Relaxed point defects in Tl4Sr5O7 (P21/m)

Each is one defect in a periodic cell, named by the atoms that it adds and removes. Nearby atoms may have rearranged, and its site needn't be the most stable one. Unless it was free, the lattice is the bulk crystal's, which may come from another functional.

One O vacancy (O41Sr30Tl24, charge +2), loosely relaxed in r2SCAN+rVV10:
95
Lattice="0 10.7161 0 -4.1099 0 11.5245 15.0488 0 -0.0089" pbc="T T T"
Tl 8.986 2.679 0.511
Tl 9.106 6.261 0.495
Tl 9.109 9.812 0.498
Tl 12.184 0.869 1.04
Tl 12.183 4.487 1.044
Tl 12.2 8.036 1.076
Tl 0.262 2.678 1.648
Tl 0.266 6.249 1.667
Tl 0.266 9.823 1.664
O 7.927 0.901 1.832
O 7.929 4.458 1.834
O 7.959 8.036 1.83
O 10.877 2.676 2.284
Tl 3.378 8.036 2.345
Tl 3.414 0.891 2.378
Tl 3.417 4.466 2.378
O 10.995 6.248 2.412
O 10.997 9.826 2.413
Sr 6.564 2.679 2.948
Sr 6.601 6.26 2.945
Sr 6.605 9.813 2.947
O -0.962 0.907 2.997
O -0.959 4.448 2.997
O -0.95 8.038 2.992
Sr 9.671 0.883 3.586
O 2.199 2.68 3.639
Sr 9.676 4.472 3.589
O 2.177 6.223 3.636
Sr 9.688 8.037 3.589
O 2.176 9.849 3.638
Sr 12.727 2.678 4.132
O 5.262 0.891 4.215
O 5.26 4.468 4.218
Sr 12.771 6.248 4.162
O 5.263 8.038 4.204
Sr 12.77 9.824 4.167
Sr 0.802 0.889 4.749
O 8.273 2.678 4.818
Sr 0.804 4.47 4.751
O 8.281 6.25 4.827
Sr 0.826 8.035 4.771
O 8.282 9.824 4.831
O 11.448 0.903 5.444
O 11.451 4.456 5.447
Sr 3.931 6.26 5.429
Sr 3.933 9.816 5.429
Sr 3.944 2.677 5.476
O 11.449 8.035 5.453
O -0.46 2.68 6.047
O -0.481 6.244 6.021
O -0.476 9.83 6.02
Sr 7.033 0.894 6.107
Sr 7.036 4.463 6.107
Sr 7.015 8.036 6.121
Sr 10.134 2.68 6.699
Sr 10.14 6.253 6.702
O 2.666 8.038 6.722
Sr 10.143 9.821 6.701
O 2.703 0.923 6.831
O 2.705 4.434 6.829
Sr -1.835 0.883 7.296
Sr -1.833 4.475 7.301
Sr -1.825 8.04 7.288
O 5.644 2.678 7.44
O 5.655 6.244 7.38
O 5.654 9.826 7.38
Sr 1.185 2.68 7.836
O 8.813 0.893 7.888
O 8.813 4.465 7.889
Sr 1.247 6.26 7.897
O 8.816 8.038 7.887
Sr 1.247 9.814 7.901
O 11.923 2.678 8.49
O 11.93 6.251 8.501
O 11.929 9.825 8.502
Sr 4.458 0.785 8.601
Sr 4.454 4.571 8.601
Sr 4.332 8.036 8.635
O -0.035 0.907 9.086
O -0.032 4.451 9.087
O -0.079 8.037 9.082
Tl 7.606 2.679 9.202
Tl 7.639 6.259 9.206
Tl 7.639 9.816 9.207
O 2.927 6.25 9.71
O 2.929 9.822 9.71
Tl 10.676 0.901 9.823
Tl 10.679 4.456 9.822
Tl 10.679 8.038 9.816
Tl -1.304 2.68 10.413
Tl -1.321 6.275 10.394
Tl -1.321 9.8 10.395
Tl 1.707 0.77 11.003
Tl 1.704 4.587 11.003
Tl 1.779 8.036 11.015

One O vacancy (O41Sr30Tl24, charge +1, atomic moments summing to 0.4 μB), relaxed in r2SCAN+rVV10:
95
Lattice="0 10.7161 0 -4.1099 0 11.5245 15.0488 0 -0.0089" pbc="T T T"
Tl 9.018 2.68 0.487
Tl 9.106 6.261 0.481
Tl 9.106 9.813 0.481
Tl 12.194 0.883 1.07
Tl 12.193 4.474 1.07
Tl 12.205 8.036 1.09
Tl 0.267 2.679 1.678
Tl 0.266 6.248 1.68
Tl 0.267 9.823 1.681
O 7.937 0.903 1.811
O 7.935 4.456 1.811
O 7.96 8.038 1.826
Tl 3.366 8.036 2.347
Tl 3.387 0.898 2.363
O 10.958 2.678 2.364
Tl 3.387 4.459 2.364
O 11.004 6.248 2.423
O 11.003 9.825 2.422
Sr 6.568 2.679 2.917
Sr 6.587 6.256 2.915
Sr 6.587 9.819 2.913
O -0.952 0.9 3.017
O -0.952 4.457 3.017
O -0.948 8.036 3.007
Sr 9.674 0.892 3.57
Sr 9.675 4.465 3.57
O 2.157 6.238 3.645
Sr 9.685 8.036 3.579
O 2.158 9.834 3.645
O 2.163 2.678 3.66
O 5.265 0.894 4.2
Sr 12.752 2.679 4.156
O 5.265 4.465 4.199
Sr 12.773 6.252 4.174
O 5.259 8.039 4.19
Sr 12.772 9.82 4.173
Sr 0.81 0.89 4.788
O 8.271 2.679 4.805
Sr 0.81 4.466 4.789
O 8.278 6.248 4.808
Sr 0.814 8.037 4.8
O 8.278 9.825 4.809
O 11.441 0.899 5.445
O 11.439 4.458 5.445
Sr 3.927 6.253 5.422
Sr 3.926 9.821 5.423
Sr 3.93 2.679 5.451
O 11.442 8.037 5.456
O -0.492 6.246 6.04
O -0.493 9.828 6.04
Sr 7.024 0.892 6.091
O -0.48 2.678 6.065
Sr 7.023 4.465 6.091
Sr 7.011 8.036 6.096
Sr 10.128 2.679 6.7
Sr 10.129 6.252 6.697
O 2.661 8.035 6.716
Sr 10.128 9.824 6.696
O 2.691 0.918 6.803
O 2.691 4.441 6.802
Sr -1.845 0.884 7.319
Sr -1.844 4.475 7.318
Sr -1.83 8.037 7.316
O 5.65 2.678 7.404
O 5.662 6.249 7.358
O 5.662 9.823 7.355
O 8.8 0.893 7.875
Sr 1.189 2.68 7.877
O 8.8 4.465 7.874
Sr 1.248 6.257 7.93
O 8.798 8.038 7.872
Sr 1.249 9.818 7.927
O 11.9 2.68 8.489
O 11.895 6.254 8.489
O 11.896 9.82 8.489
Sr 4.444 0.797 8.591
Sr 4.442 4.558 8.59
Sr 4.335 8.036 8.628
O -0.067 0.898 9.075
O -0.067 4.459 9.077
O -0.077 8.037 9.093
Tl 7.598 2.68 9.186
Tl 7.624 6.256 9.188
Tl 7.624 9.818 9.189
O 2.973 6.24 9.688
O 2.974 9.831 9.686
Tl 10.681 0.894 9.819
Tl 10.681 4.464 9.82
Tl 10.69 8.037 9.819
Tl -1.281 2.678 10.413
Tl -1.278 6.255 10.42
Tl -1.278 9.819 10.42
Tl 1.788 0.841 11.028
Tl 1.787 4.515 11.029
Tl 1.807 8.037 11.04

One Sr vacancy (O42Sr29Tl24, charge -2), relaxed in r2SCAN+rVV10:
95
Lattice="0 10.7161 0 -4.1099 0 11.5245 15.0488 0 -0.0089" pbc="T T T"
Tl 9.001 2.663 0.321
Tl 9.003 9.843 0.323
Tl 9.065 6.252 0.424
Tl 12.19 0.893 1.076
Tl 12.206 4.45 1.077
Tl 12.206 8.054 1.075
Tl 0.284 2.688 1.701
Tl 0.294 6.252 1.734
Tl 0.282 9.816 1.702
O 7.93 0.895 1.781
O 7.936 4.47 1.795
O 7.937 8.036 1.795
Tl 3.376 0.894 2.405
O 11.071 2.68 2.433
Tl 3.36 4.466 2.408
O 11.061 6.253 2.422
Tl 3.36 8.04 2.409
O 11.069 9.823 2.433
Sr 6.559 6.253 2.849
Sr 6.583 2.682 2.908
Sr 6.583 9.822 2.908
O -0.965 0.894 2.983
O -0.908 4.463 3.049
O -0.909 8.04 3.049
Sr 9.691 0.894 3.522
Sr 9.701 4.459 3.512
Sr 9.7 8.045 3.516
O 2.157 2.681 3.668
O 2.148 6.252 3.726
O 2.156 9.823 3.668
O 5.263 0.895 4.188
Sr 12.79 2.679 4.183
O 5.248 4.471 4.169
Sr 12.804 6.25 4.182
O 5.248 8.034 4.17
Sr 12.789 9.826 4.182
O 8.321 6.251 4.711
Sr 0.799 0.894 4.813
O 8.3 2.676 4.752
O 8.299 9.83 4.753
Sr 0.844 4.449 4.872
Sr 0.844 8.054 4.871
O 11.443 0.894 5.443
O 11.453 4.461 5.432
O 11.456 8.043 5.431
Sr 3.941 2.631 5.541
Sr 3.955 6.252 5.49
Sr 3.94 9.874 5.541
Sr 7.048 4.497 6.041
Sr 7.05 8.006 6.042
Sr 6.957 0.895 6.139
O -0.513 2.688 6.072
O -0.483 6.252 6.075
O -0.514 9.817 6.071
O 2.466 0.895 6.554
Sr 10.153 6.253 6.647
Sr 10.112 2.68 6.665
Sr 10.113 9.825 6.664
O 2.673 4.452 6.764
O 2.674 8.052 6.765
O 5.81 9.684 7.249
Sr -1.825 0.895 7.329
O 5.81 2.82 7.251
Sr -1.82 4.457 7.331
Sr -1.821 8.048 7.332
O 5.713 6.252 7.361
O 8.791 0.894 7.842
O 8.831 4.494 7.823
O 8.832 8.012 7.824
Sr 1.339 2.628 8
Sr 1.291 6.252 7.993
Sr 1.337 9.878 7.998
O 11.871 2.678 8.467
O 11.881 6.252 8.458
O 11.871 9.826 8.467
Sr 4.376 4.363 8.658
Sr 4.376 8.144 8.659
O -0.095 0.895 9.088
Tl 7.465 2.663 9.09
O -0.084 4.459 9.078
Tl 7.566 6.253 9.113
O -0.084 8.045 9.078
Tl 7.465 9.841 9.091
O 3.035 6.252 9.719
Tl 10.631 0.895 9.783
Tl 10.631 4.463 9.764
Tl 10.632 8.04 9.764
O 2.856 2.855 9.929
O 2.853 9.647 9.927
Tl -1.251 2.679 10.421
Tl -1.286 6.252 10.415
Tl -1.252 9.826 10.42
Tl 1.89 0.893 11.078
Tl 1.767 4.538 11.118
Tl 1.768 7.965 11.118

One Sr vacancy (O42Sr29Tl24, charge -1, atomic moments summing to 0.8 μB), relaxed in r2SCAN+rVV10:
95
Lattice="0 10.7161 0 -4.1099 0 11.5245 15.0488 0 -0.0089" pbc="T T T"
Tl 8.977 2.657 0.337
Tl 8.978 9.849 0.339
Tl 9.079 6.253 0.434
Tl 12.187 0.894 1.068
Tl 12.203 4.447 1.066
Tl 12.203 8.056 1.066
Tl 0.285 2.689 1.684
Tl 0.287 6.251 1.703
Tl 0.285 9.815 1.684
O 7.915 0.895 1.785
O 7.894 4.467 1.769
O 7.895 8.038 1.77
Tl 3.398 0.893 2.404
O 11.053 2.681 2.424
Tl 3.415 4.465 2.417
O 11.03 6.252 2.409
Tl 3.416 8.037 2.417
O 11.052 9.822 2.424
Sr 6.578 2.676 2.929
Sr 6.556 6.252 2.862
Sr 6.578 9.828 2.93
O -0.952 0.893 2.98
O -0.904 4.463 3.039
O -0.904 8.041 3.039
Sr 9.688 0.894 3.531
Sr 9.69 4.457 3.513
Sr 9.69 8.046 3.514
O 2.191 9.809 3.649
O 2.192 2.695 3.651
O 2.194 6.252 3.684
O 5.261 0.895 4.205
Sr 12.792 2.678 4.178
O 5.247 4.472 4.18
Sr 12.798 6.252 4.167
O 5.247 8.033 4.179
Sr 12.792 9.825 4.178
O 8.313 6.252 4.704
Sr 0.816 0.894 4.8
O 8.296 2.678 4.757
Sr 0.854 4.451 4.845
Sr 0.854 8.052 4.844
O 8.297 9.826 4.757
O 11.449 0.894 5.438
O 11.459 4.461 5.425
O 11.46 8.042 5.425
Sr 3.946 2.634 5.549
Sr 3.965 6.253 5.495
Sr 3.947 9.871 5.548
O -0.487 2.694 6.074
Sr 7.055 4.498 6.054
O -0.469 6.252 6.06
Sr 7.056 8.005 6.055
O -0.486 9.812 6.074
Sr 6.962 0.893 6.158
O 2.465 0.895 6.567
Sr 10.163 6.253 6.644
Sr 10.121 2.679 6.665
Sr 10.121 9.826 6.665
O 2.683 4.451 6.773
O 2.682 8.055 6.772
Sr -1.82 0.895 7.319
O 5.808 2.827 7.266
Sr -1.809 4.46 7.326
Sr -1.81 8.045 7.326
O 5.807 9.676 7.264
O 5.701 6.251 7.378
O 8.843 4.495 7.827
O 8.843 8.01 7.827
O 8.799 0.894 7.851
Sr 1.283 6.253 7.945
Sr 1.333 2.632 7.992
Sr 1.33 9.873 7.99
O 11.888 2.681 8.467
O 11.898 6.252 8.451
O 11.889 9.823 8.467
Sr 4.393 4.372 8.656
Sr 4.392 8.134 8.656
O -0.081 0.895 9.099
Tl 7.475 2.67 9.104
O -0.063 4.479 9.119
Tl 7.584 6.253 9.126
O -0.062 8.027 9.12
Tl 7.475 9.835 9.104
O 3.022 6.253 9.694
Tl 10.625 0.893 9.786
Tl 10.623 4.463 9.764
Tl 10.623 8.041 9.764
O 2.787 2.929 10.006
O 2.787 9.578 10.001
Tl -1.285 2.678 10.419
Tl -1.349 6.252 10.424
Tl -1.286 9.828 10.419
Tl 1.754 7.868 11.05
Tl 1.81 0.894 11.116
Tl 1.755 4.641 11.052

One Tl vacancy (O42Sr30Tl23, charge -1), loosely relaxed in r2SCAN+rVV10:
95
Lattice="0 10.7161 0 -4.1099 0 11.5245 15.0488 0 -0.0089" pbc="T T T"
Tl 9.147 2.68 0.48
Tl 9.112 6.248 0.486
Tl 9.112 9.829 0.485
Tl 12.198 0.9 1.086
Tl 12.197 4.461 1.081
Tl 12.206 8.039 1.085
Tl 0.269 2.683 1.676
Tl 0.279 6.247 1.689
Tl 0.279 9.827 1.688
O 7.989 0.919 1.827
O 7.988 4.443 1.825
O 7.965 8.039 1.834
Tl 3.372 0.89 2.341
Tl 3.37 4.471 2.344
O 11.003 2.682 2.446
O 11.02 6.244 2.434
Tl 3.388 8.039 2.356
O 11.017 9.832 2.435
Sr 6.603 2.68 2.928
Sr 6.607 6.239 2.916
Sr 6.605 9.838 2.915
O -0.96 0.899 3.006
O -0.964 4.463 3.009
O -0.939 8.037 3.014
Sr 9.683 0.899 3.616
O 2.107 2.678 3.603
Sr 9.681 4.465 3.615
O 2.15 6.258 3.645
Sr 9.694 8.035 3.576
O 2.15 9.821 3.644
O 5.253 0.89 4.154
Sr 12.762 2.677 4.213
O 5.254 4.472 4.15
Sr 12.785 6.25 4.187
O 5.266 8.039 4.169
Sr 12.789 9.83 4.183
Sr 0.809 0.89 4.809
O 8.275 2.682 4.829
Sr 0.814 4.468 4.804
O 8.274 6.256 4.803
Sr 0.824 8.04 4.816
O 8.278 9.819 4.798
Sr 3.909 2.685 5.404
Sr 3.94 6.245 5.432
O 11.485 8.043 5.418
Sr 3.938 9.828 5.433
O 11.445 0.898 5.464
O 11.444 4.459 5.462
O -0.498 2.684 6.05
O -0.492 6.248 6.045
O -0.496 9.825 6.047
Sr 7.014 8.042 6.111
Sr 7.027 0.929 6.193
Sr 7.02 4.428 6.195
O 2.63 0.886 6.703
O 2.625 4.476 6.707
Sr 10.157 6.285 6.681
O 2.66 8.036 6.713
Sr 10.15 9.797 6.686
Sr 10.049 2.68 6.797
O 5.517 2.676 7.241
Sr -1.847 0.9 7.322
Sr -1.851 4.465 7.323
O 5.667 6.247 7.332
Sr -1.816 8.035 7.31
O 5.665 9.832 7.332
O 8.879 4.605 7.848
O 8.875 0.761 7.852
Sr 1.243 2.678 7.931
Sr 1.256 6.253 7.933
O 8.805 8.037 7.876
Sr 1.258 9.828 7.928
O 11.889 2.681 8.496
O 11.918 6.269 8.495
O 11.922 9.809 8.491
Sr 4.374 0.922 8.608
Sr 4.379 4.437 8.605
Sr 4.375 8.039 8.62
O -0.084 0.892 9.083
O -0.083 4.468 9.081
O -0.072 8.041 9.079
Tl 7.609 9.887 9.147
Tl 7.608 6.188 9.151
O 2.963 2.681 9.688
O 2.983 6.249 9.679
O 2.981 9.825 9.68
Tl 10.558 0.901 9.765
Tl 10.556 4.459 9.768
Tl 10.668 8.041 9.791
Tl -1.305 2.681 10.42
Tl -1.286 6.25 10.413
Tl -1.288 9.828 10.415
Tl 1.829 0.891 11.023
Tl 1.829 4.469 11.024
Tl 1.821 8.037 11.022

One interstitial O atom (O43Sr30Tl24, charge -2), relaxed in r2SCAN+rVV10:
97
Lattice="0 10.7161 0 -4.1099 0 11.5245 15.0488 0 -0.0089" pbc="T T T"
Tl 9.111 2.68 0.434
Tl 9.149 6.253 0.447
Tl 9.147 9.824 0.447
Tl 12.262 0.892 1.112
O 4.853 2.678 1.135
Tl 12.262 4.464 1.113
Tl 12.291 8.037 1.124
Tl 0.312 2.679 1.726
O 8.006 0.89 1.791
O 8.005 4.47 1.79
Tl 0.358 6.256 1.785
O 7.998 8.037 1.806
Tl 0.357 9.816 1.785
Tl 3.443 0.932 2.173
Tl 3.445 4.423 2.172
O 11.07 2.677 2.441
O 11.06 6.246 2.439
Tl 3.286 8.035 2.398
O 11.06 9.826 2.44
Sr 6.564 2.678 2.837
Sr 6.587 6.248 2.849
Sr 6.588 9.826 2.846
O -0.933 0.895 3.054
O -0.933 4.461 3.053
O -0.978 8.035 3.053
Sr 9.717 8.036 3.549
Sr 9.708 0.901 3.558
O 2.159 2.678 3.593
Sr 9.709 4.455 3.556
O 2.031 6.352 3.752
O 2.031 9.718 3.752
O 5.278 8.039 4.144
O 5.295 0.879 4.157
Sr 12.8 2.679 4.215
O 5.293 4.477 4.155
Sr 12.791 6.237 4.215
Sr 12.791 9.833 4.214
Sr 0.85 0.889 4.826
O 8.353 2.68 4.813
Sr 0.847 4.466 4.827
O 8.308 6.251 4.753
O 8.306 9.821 4.754
Sr 0.76 8.035 4.918
Sr 3.937 2.678 5.366
Sr 3.914 6.244 5.371
Sr 3.91 9.829 5.373
O 11.451 0.89 5.459
O 11.449 4.466 5.46
O 11.444 8.036 5.466
Sr 7.017 0.897 6.034
Sr 7.016 4.461 6.033
Sr 7.023 8.034 6.018
O -0.484 2.677 6.085
O -0.53 6.218 6.112
O -0.53 9.855 6.112
O 2.671 0.912 6.714
Sr 10.103 2.677 6.665
O 2.671 4.445 6.712
Sr 10.128 6.243 6.686
O 2.67 8.035 6.687
Sr 10.127 9.831 6.684
O 5.694 2.678 7.307
O 5.731 6.223 7.268
O 5.734 9.848 7.268
Sr -1.832 0.907 7.374
Sr -1.831 4.449 7.372
Sr -1.841 8.036 7.365
O 8.779 0.886 7.844
O 8.778 4.47 7.842
O 8.787 8.037 7.824
Sr 1.263 2.68 7.998
Sr 1.293 6.245 7.974
Sr 1.294 9.827 7.972
O 11.795 2.679 8.431
O 11.865 6.248 8.483
Sr 4.443 8.037 8.509
O 11.863 9.822 8.483
Sr 4.35 0.884 8.603
Sr 4.349 4.471 8.602
O -0.074 0.897 9.115
Tl 7.563 2.678 9.116
O -0.076 4.46 9.116
Tl 7.573 6.241 9.103
O -0.054 8.037 9.072
Tl 7.571 9.832 9.104
O 3.134 6.347 9.557
O 3.132 9.724 9.557
Tl 10.697 0.918 9.81
O 2.991 2.676 9.769
Tl 10.696 4.439 9.81
Tl 10.675 8.035 9.826
Tl -1.218 6.257 10.453
Tl -1.217 9.816 10.451
Tl -1.184 2.678 10.573
Tl 1.989 8.035 10.968
Tl 1.842 0.864 11.183
Tl 1.845 4.492 11.182

One interstitial O atom (O43Sr30Tl24, charge -1, atomic moments summing to 0.8 μB), relaxed in r2SCAN+rVV10:
97
Lattice="0 10.7161 0 -4.1099 0 11.5245 15.0488 0 -0.0089" pbc="T T T"
Tl 9.125 2.685 0.449
Tl 9.132 6.25 0.451
Tl 9.153 9.807 0.451
O 5.063 2.419 0.829
Tl 12.25 0.887 1.103
Tl 12.242 4.462 1.105
Tl 12.26 8.032 1.116
Tl 0.287 2.676 1.711
Tl 0.304 6.246 1.742
O 7.997 0.861 1.764
O 7.986 4.465 1.791
O 7.989 8.028 1.811
Tl 0.332 9.808 1.755
Tl 3.407 0.927 2.207
Tl 3.386 4.462 2.306
O 11.053 2.677 2.438
O 11.047 6.245 2.438
Tl 3.326 8.043 2.38
O 11.051 9.823 2.44
Sr 6.545 2.665 2.792
Sr 6.592 6.247 2.867
Sr 6.587 9.821 2.851
O -0.931 0.891 3.047
O -0.955 8.024 3.047
O -0.934 4.461 3.052
Sr 9.696 0.895 3.551
O 2.164 2.701 3.62
Sr 9.691 4.455 3.56
Sr 9.711 8.034 3.566
O 2.108 6.278 3.695
O 2.071 9.719 3.72
O 5.272 0.888 4.138
O 5.256 4.478 4.143
Sr 12.793 2.673 4.213
Sr 12.784 6.239 4.212
O 5.277 8.036 4.161
Sr 12.795 9.823 4.209
Sr 0.851 0.883 4.813
O 8.323 2.677 4.782
Sr 0.833 4.462 4.838
O 8.291 6.254 4.769
O 8.295 9.825 4.758
Sr 0.792 8.013 4.881
Sr 3.948 2.684 5.393
Sr 3.927 6.259 5.419
Sr 3.925 9.83 5.382
O 11.457 0.884 5.46
O 11.449 4.466 5.459
O 11.451 8.036 5.47
Sr 7.018 0.909 6.023
Sr 7.013 4.455 6.038
O -0.477 2.669 6.085
O -0.512 6.22 6.105
Sr 7.028 8.047 6.05
O -0.501 9.842 6.101
O 2.676 0.91 6.715
Sr 10.108 2.677 6.663
O 2.674 4.461 6.732
Sr 10.125 6.247 6.688
O 2.673 8.05 6.715
Sr 10.131 9.827 6.687
O 5.687 2.698 7.317
O 5.711 6.244 7.303
O 5.714 9.862 7.279
Sr -1.821 0.908 7.374
Sr -1.837 4.444 7.37
Sr -1.832 8.035 7.357
O 8.78 0.888 7.837
O 8.778 4.469 7.84
O 8.798 8.04 7.842
Sr 1.279 9.831 7.95
Sr 1.268 2.698 7.975
Sr 1.283 6.254 7.984
O 11.814 2.67 8.438
O 11.879 6.247 8.491
O 11.886 9.825 8.49
Sr 4.393 0.919 8.575
Sr 4.349 4.499 8.636
Sr 4.432 8.068 8.56
Tl 7.581 2.688 9.13
O -0.068 4.461 9.13
Tl 7.581 6.253 9.134
O -0.054 8.046 9.091
Tl 7.589 9.84 9.128
O -0.023 0.905 9.159
O 3.09 6.373 9.603
O 3.073 9.822 9.64
O 2.991 2.671 9.748
Tl 10.698 0.917 9.815
Tl 10.688 4.433 9.812
Tl 10.672 8.039 9.83
Tl -1.255 6.251 10.443
Tl -1.226 9.81 10.459
Tl -1.174 2.685 10.598
Tl 1.939 0.911 11.002
Tl 1.919 8.028 11.023
Tl 1.791 4.514 11.203

One interstitial Sr atom (O42Sr31Tl24, charge +2), relaxed in r2SCAN+rVV10:
97
Lattice="0 10.7161 0 -4.1099 0 11.5245 15.0488 0 -0.0089" pbc="T T T"
Sr 8.803 2.776 0.52
Tl 8.764 9.624 0.461
Tl 9.117 6.252 0.561
Tl 12.23 4.496 1.129
Tl 12.214 8.075 1.129
Tl 12.495 0.898 1.502
Tl 0.315 2.757 1.742
Tl 0.255 6.278 1.739
O 7.893 0.904 1.778
Tl 0.326 9.789 1.752
O 7.91 4.466 1.89
O 7.891 7.997 1.897
Tl 3.32 0.909 2.385
O 10.974 2.678 2.372
Tl 3.329 4.499 2.386
Tl 3.337 8.042 2.385
O 10.973 6.271 2.454
O 11.111 9.868 2.501
Sr 6.525 6.247 2.908
Sr 6.52 9.841 2.949
Sr 6.49 2.684 2.998
O -0.975 4.485 3.054
O -0.938 8.059 3.063
O -0.972 0.938 3.152
Sr 9.662 0.89 3.561
Sr 9.666 4.49 3.629
Sr 9.686 8.073 3.596
O 2.108 2.705 3.674
O 2.118 6.266 3.689
O 2.112 9.848 3.687
O 5.22 0.902 4.226
O 5.21 4.48 4.21
Sr 12.76 6.281 4.212
O 5.203 8.054 4.192
Sr 12.74 2.746 4.28
Sr 12.789 9.808 4.306
O 8.252 2.687 4.805
O 8.268 6.269 4.79
O 8.255 9.848 4.791
Sr 0.803 0.923 4.897
Sr 0.786 4.488 4.868
Sr 0.802 8.054 4.87
Sr 3.882 2.707 5.448
Sr 3.89 9.831 5.45
O 11.428 0.93 5.481
O 11.427 4.489 5.5
Sr 3.889 6.274 5.454
O 11.43 8.059 5.501
Sr 6.978 8.025 6.021
Sr 6.997 0.913 6.087
O -0.495 2.71 6.144
Sr 6.987 4.509 6.056
O -0.531 6.274 6.094
O -0.499 9.841 6.134
Sr 10.114 2.694 6.714
Sr 10.124 6.278 6.71
Sr 10.144 9.869 6.681
O 2.628 0.924 6.77
O 2.633 4.472 6.776
O 2.645 8.064 6.768
O 5.673 2.716 7.335
Sr -1.84 0.926 7.396
Sr -1.848 4.494 7.393
O 5.669 6.278 7.362
Sr -1.85 8.053 7.389
O 5.716 9.81 7.37
O 8.777 4.517 7.821
O 8.774 8.06 7.789
O 8.739 0.915 7.896
Sr 1.257 2.711 8.03
Sr 1.217 6.278 7.958
Sr 1.225 9.836 7.994
O 11.863 2.707 8.531
O 11.866 9.845 8.525
Sr 4.303 0.904 8.554
Sr 4.328 4.533 8.589
O 11.867 6.276 8.554
Sr 4.327 8.048 8.647
Tl 7.651 9.652 8.909
Tl 7.551 2.872 8.998
O -0.07 0.926 9.146
O -0.068 4.482 9.151
Tl 7.536 6.264 9.174
O -0.09 8.055 9.152
O 2.934 6.279 9.713
O 2.977 9.852 9.771
Tl 10.649 0.92 9.864
O 3.247 2.717 9.944
Tl 10.649 4.48 9.858
Tl 10.682 8.062 9.871
Tl -1.307 2.702 10.479
Tl -1.325 6.265 10.482
Tl -1.315 9.855 10.469
Tl 6.7 0.687 10.846
Tl 1.71 8.02 11.033
Tl 1.755 0.883 11.102
Tl 1.749 4.571 11.065

One interstitial Sr atom (O42Sr31Tl24, charge +3, atomic moments summing to 0.8 μB), loosely relaxed in r2SCAN+rVV10:
97
Lattice="0 10.7161 0 -4.1099 0 11.5245 15.0488 0 -0.0089" pbc="T T T"
Tl 8.683 9.781 0.422
Sr 8.872 2.767 0.5
Tl 9.156 6.284 0.511
Tl 12.248 4.503 1.143
Tl 12.219 8.098 1.152
Tl 12.462 0.915 1.591
Tl 0.321 2.77 1.743
Tl 0.251 6.286 1.749
O 7.899 0.914 1.767
O 7.953 4.482 1.84
O 7.94 8.096 1.789
Tl 0.326 9.782 1.754
Tl 3.302 0.914 2.377
O 10.993 2.665 2.39
Tl 3.324 4.509 2.374
O 10.985 6.285 2.439
Tl 3.322 8.045 2.372
O 11.133 9.89 2.539
Sr 6.55 6.269 2.863
Sr 6.497 9.86 2.939
Sr 6.496 2.709 2.959
O -0.996 4.487 3.05
O -0.952 8.063 3.068
O -1.003 0.941 3.151
Sr 9.653 0.894 3.589
Sr 9.673 4.496 3.616
Sr 9.691 8.087 3.583
O 2.096 2.703 3.675
O 2.106 6.269 3.684
O 2.099 9.851 3.691
O 5.218 0.915 4.202
O 5.227 4.498 4.179
Sr 12.753 6.283 4.229
O 5.211 8.057 4.162
Sr 12.74 2.753 4.318
Sr 12.795 9.802 4.348
O 8.251 2.697 4.784
O 8.269 6.273 4.756
O 8.246 9.844 4.772
Sr 0.801 0.922 4.908
Sr 0.779 4.493 4.869
Sr 0.799 8.053 4.881
Sr 3.882 2.708 5.431
Sr 3.89 6.275 5.434
Sr 3.885 9.835 5.441
O 11.426 0.928 5.501
O 11.407 4.49 5.516
O 11.408 8.046 5.512
Sr 6.988 0.911 6.041
Sr 6.978 4.508 6.034
Sr 6.971 8.015 5.99
O -0.541 6.274 6.103
O -0.495 2.708 6.153
O -0.486 9.842 6.163
Sr 10.11 2.687 6.723
Sr 10.111 6.262 6.727
Sr 10.147 9.862 6.684
O 2.647 0.919 6.781
O 2.637 4.47 6.762
O 2.655 8.067 6.774
O 5.687 2.707 7.334
Sr -1.832 0.924 7.421
Sr -1.853 4.492 7.408
O 5.673 6.271 7.354
Sr -1.854 8.048 7.413
O 5.726 9.8 7.362
O 8.75 8.056 7.776
O 8.712 0.91 7.867
O 8.712 4.45 7.872
Sr 1.264 2.711 8.024
Sr 1.216 6.273 7.957
Sr 1.247 9.833 8.015
O 11.85 2.698 8.55
O 11.854 9.85 8.546
Sr 4.325 0.897 8.566
Sr 4.32 4.529 8.574
O 11.847 6.269 8.563
Sr 4.328 8.023 8.636
Tl 7.636 9.642 8.836
Tl 7.496 2.779 8.965
O -0.043 0.924 9.163
O -0.066 4.476 9.159
Tl 7.514 6.241 9.182
O -0.077 8.056 9.165
O 2.934 6.264 9.716
Tl 10.633 0.914 9.863
O 3.279 2.707 9.949
Tl 10.648 4.468 9.891
Tl 10.679 8.053 9.893
O 3.027 9.833 9.852
Tl -1.308 2.707 10.488
Tl -1.324 6.255 10.491
Tl -1.312 9.847 10.486
Tl 6.821 0.576 10.878
Tl 1.697 7.982 11.049
Tl 1.714 0.93 11.101
Tl 1.768 4.554 11.073
